Relaxed structures: F-43m BeS(110) on Fd-3m ZnAl2S4(110)

4 cells of BeS(110) on 1 of ZnAl2S4(110), with [1-10] along [1-10]; the film is strained by +2.6% and +2.6% in the plane and −0.9% along its normal. The learned potential PET-MAD placed the film on the substrate, for up to three pairs of terminations. DFT then relaxed up to 6 Å on each side of the interface, with the rest of the substrate held and the rest of the film rigid, and the same atoms of each slab alone.

The interface (24 Al, 44 Be, 92 S and 12 Zn atoms), relaxed in r2SCAN+rVV10:
172
Lattice="7.0583 0 0 0 9.9819 0 0 0 53.76" pbc="T T F"
S 7.057 0.901 6.691
S 7.054 6.536 7.173
Al 7.054 8.889 7.479
Zn 7.057 2.343 8.502
S 1.841 3.848 8.678
S 5.213 3.845 8.678
Al 1.514 6.059 8.977
Al 5.539 6.056 8.976
S 1.697 8.528 8.96
S 5.356 8.527 8.959
Zn 3.528 9.706 9.338
Al 3.527 3.751 10.301
S 3.527 6.124 10.313
S 0 1.146 10.685
S 3.529 1.405 10.723
S 7.056 6.344 10.687
Al 0 8.763 10.723
S 1.934 3.66 12.315
S 5.12 3.66 12.315
Zn 3.529 7.4 12.302
Al 1.746 1.295 12.356
Al 5.314 1.297 12.355
S 1.674 8.834 12.395
S 5.381 8.836 12.395
Zn 7.057 4.832 12.486
S 0 1.156 13.987
S 3.529 1.339 13.987
Al 3.529 3.743 14.117
Al 0 8.734 14.117
S 3.529 6.147 14.247
S 0 6.33 14.247
Zn 3.529 0 15.882
Zn 0 2.495 15.882
S 1.894 3.835 15.882
S 5.164 3.835 15.882
Al 1.765 6.239 15.882
Al 5.294 6.239 15.882
S 1.635 8.642 15.882
S 5.423 8.642 15.882
S 3.529 6.147 17.517
S 0 6.33 17.517
Al 3.529 3.743 17.646
Al 0 8.734 17.646
S 0 1.156 17.776
S 3.529 1.339 17.776
Al 1.765 1.248 19.411
Al 5.294 1.248 19.411
S 1.894 3.651 19.411
S 5.164 3.651 19.411
Zn 0 4.991 19.411
Zn 3.529 7.486 19.411
S 1.635 8.826 19.411
S 5.423 8.826 19.411
S 0 1.156 21.046
S 3.529 1.339 21.046
Al 3.529 3.743 21.175
Al 0 8.734 21.175
S 3.529 6.147 21.305
S 0 6.33 21.305
Zn 3.528 9.854 22.836
Zn 7.057 2.479 22.95
S 1.88 3.843 22.931
S 5.176 3.844 22.933
Al 1.775 6.262 22.942
Al 5.283 6.261 22.941
S 1.597 8.643 22.958
S 5.459 8.642 22.957
S 3.527 1.365 24.64
S 3.529 6.155 24.59
S 7.057 6.346 24.583
Al 3.527 3.782 24.676
S 7.05 1.191 24.919
Al 7.054 8.755 24.875
Zn 7.056 4.655 26.022
Al 1.95 1.099 26.286
Al 5.095 1.097 26.292
S 1.881 3.536 26.458
S 5.168 3.545 26.468
Zn 3.524 7.556 26.537
S 1.619 8.873 26.528
S 5.431 8.869 26.533
S 3.519 1.346 28.092
Al 3.52 3.844 28.188
S 3.445 6.072 28.297
S 1.794 3.329 30.024
S 5.196 3.335 30.031
S 1.722 8.378 30.032
S 5.259 8.37 30.028
Be 3.488 7.187 30.075
Be 3.494 2.033 30.193
Be 7.026 2.378 30.375
Be 7.021 7.461 30.41
S 7.02 0.856 31.717
Be 1.765 4.635 31.74
Be 5.221 4.641 31.745
S 3.491 5.843 31.742
S 7.023 5.816 31.701
Be 1.739 9.542 31.702
Be 5.244 9.538 31.699
S 3.494 0.782 31.783
Be 3.493 2.099 33.447
S 1.728 3.341 33.433
S 5.257 3.342 33.434
Be 3.492 7.099 33.445
Be 7.021 2.109 33.452
Be 7.023 7.089 33.45
S 1.72 8.327 33.456
S 5.266 8.326 33.455
S 3.493 0.84 35.141
S 7.022 0.84 35.141
Be 1.728 4.597 35.141
Be 5.257 4.597 35.141
S 3.493 5.831 35.141
S 7.022 5.831 35.141
Be 1.728 9.588 35.141
Be 5.257 9.588 35.141
Be 3.492 2.101 36.846
Be 7.021 2.101 36.846
S 1.729 3.335 36.846
S 5.258 3.335 36.846
Be 3.492 7.092 36.846
Be 7.021 7.092 36.846
S 1.729 8.326 36.846
S 5.258 8.326 36.846
S 3.493 0.84 38.55
S 7.022 0.84 38.55
Be 1.728 4.597 38.55
Be 5.257 4.597 38.55
S 3.493 5.831 38.55
S 7.022 5.831 38.55
Be 1.728 9.588 38.55
Be 5.257 9.588 38.55
Be 3.492 2.101 40.254
Be 7.021 2.101 40.254
S 1.729 3.335 40.254
S 5.258 3.335 40.254
Be 3.492 7.092 40.254
Be 7.021 7.092 40.254
S 1.729 8.326 40.254
S 5.258 8.326 40.254
S 3.493 0.84 41.959
S 7.022 0.84 41.959
Be 1.728 4.597 41.958
Be 5.257 4.597 41.958
S 3.493 5.831 41.959
S 7.022 5.831 41.959
Be 1.728 9.588 41.958
Be 5.257 9.588 41.958
Be 3.492 2.106 43.637
Be 7.022 2.106 43.637
Be 3.492 7.097 43.637
Be 7.022 7.097 43.637
S 1.728 3.343 43.661
S 5.258 3.343 43.661
S 1.728 8.334 43.661
S 5.258 8.334 43.661
S 3.496 0.837 45.357
S 7.025 0.837 45.357
Be 1.731 4.602 45.397
Be 5.26 4.602 45.397
S 3.496 5.828 45.357
S 7.025 5.828 45.357
Be 1.731 9.592 45.397
Be 5.26 9.592 45.397
Be 3.492 2.451 46.632
Be 7.021 2.451 46.632
Be 3.492 7.442 46.632
Be 7.021 7.442 46.632
S 1.728 3.375 47.103
S 5.257 3.375 47.103
S 1.728 8.366 47.103
S 5.257 8.366 47.103

The strained slab of F-43m BeS(110) alone (44 Be and 44 S atoms), relaxed in r2SCAN+rVV10:
88
Lattice="7.0583 0 0 0 9.9819 0 0 0 30.24" pbc="T T F"
S 1.727 3.358 6.56
S 5.256 3.358 6.56
S 1.727 8.349 6.56
S 5.256 8.349 6.56
Be 3.492 2.423 7.01
Be 7.021 2.423 7.01
Be 3.492 7.414 7.01
Be 7.021 7.414 7.011
S 3.492 0.829 8.303
S 7.021 0.83 8.303
Be 1.727 4.591 8.256
Be 5.256 4.591 8.256
S 3.492 5.82 8.304
S 7.021 5.82 8.304
Be 1.727 9.582 8.256
Be 5.256 9.582 8.256
Be 3.492 2.098 10.027
Be 7.021 2.098 10.028
S 1.727 3.34 10.009
S 5.256 3.34 10.009
Be 3.492 7.089 10.028
Be 7.021 7.089 10.028
S 1.727 8.33 10.009
S 5.256 8.331 10.009
S 3.492 0.833 11.711
S 7.021 0.833 11.711
Be 1.726 4.59 11.711
Be 5.255 4.59 11.711
S 3.492 5.824 11.711
S 7.021 5.824 11.711
Be 1.726 9.581 11.711
Be 5.255 9.581 11.711
Be 3.491 2.094 13.415
Be 7.02 2.094 13.415
S 1.727 3.328 13.415
S 5.256 3.328 13.415
Be 3.491 7.085 13.415
Be 7.02 7.085 13.415
S 1.727 8.319 13.415
S 5.256 8.319 13.415
S 3.492 0.833 15.12
S 7.021 0.833 15.12
Be 1.726 4.59 15.12
Be 5.255 4.59 15.12
S 3.492 5.824 15.12
S 7.021 5.824 15.12
Be 1.726 9.581 15.12
Be 5.255 9.581 15.12
Be 3.491 2.094 16.824
Be 7.02 2.094 16.824
S 1.727 3.328 16.824
S 5.256 3.328 16.824
Be 3.491 7.085 16.824
Be 7.02 7.085 16.824
S 1.727 8.319 16.824
S 5.256 8.319 16.824
S 3.492 0.833 18.528
S 7.021 0.833 18.528
Be 1.726 4.59 18.528
Be 5.255 4.59 18.528
S 3.492 5.824 18.528
S 7.021 5.824 18.528
Be 1.726 9.581 18.528
Be 5.255 9.581 18.528
Be 3.491 2.099 20.206
Be 7.02 2.099 20.206
S 1.727 3.336 20.231
S 5.256 3.336 20.231
Be 3.491 7.09 20.206
Be 7.02 7.09 20.206
S 1.727 8.327 20.231
S 5.256 8.327 20.231
S 3.494 0.83 21.927
S 7.024 0.83 21.927
S 3.494 5.821 21.927
S 7.024 5.821 21.927
Be 1.73 4.595 21.967
Be 5.259 4.595 21.967
Be 1.73 9.586 21.967
Be 5.259 9.586 21.967
Be 3.491 2.444 23.201
Be 7.02 2.444 23.201
Be 3.491 7.435 23.201
Be 7.02 7.435 23.201
S 1.727 3.369 23.673
S 5.256 3.369 23.673
S 1.727 8.359 23.673
S 5.256 8.359 23.673
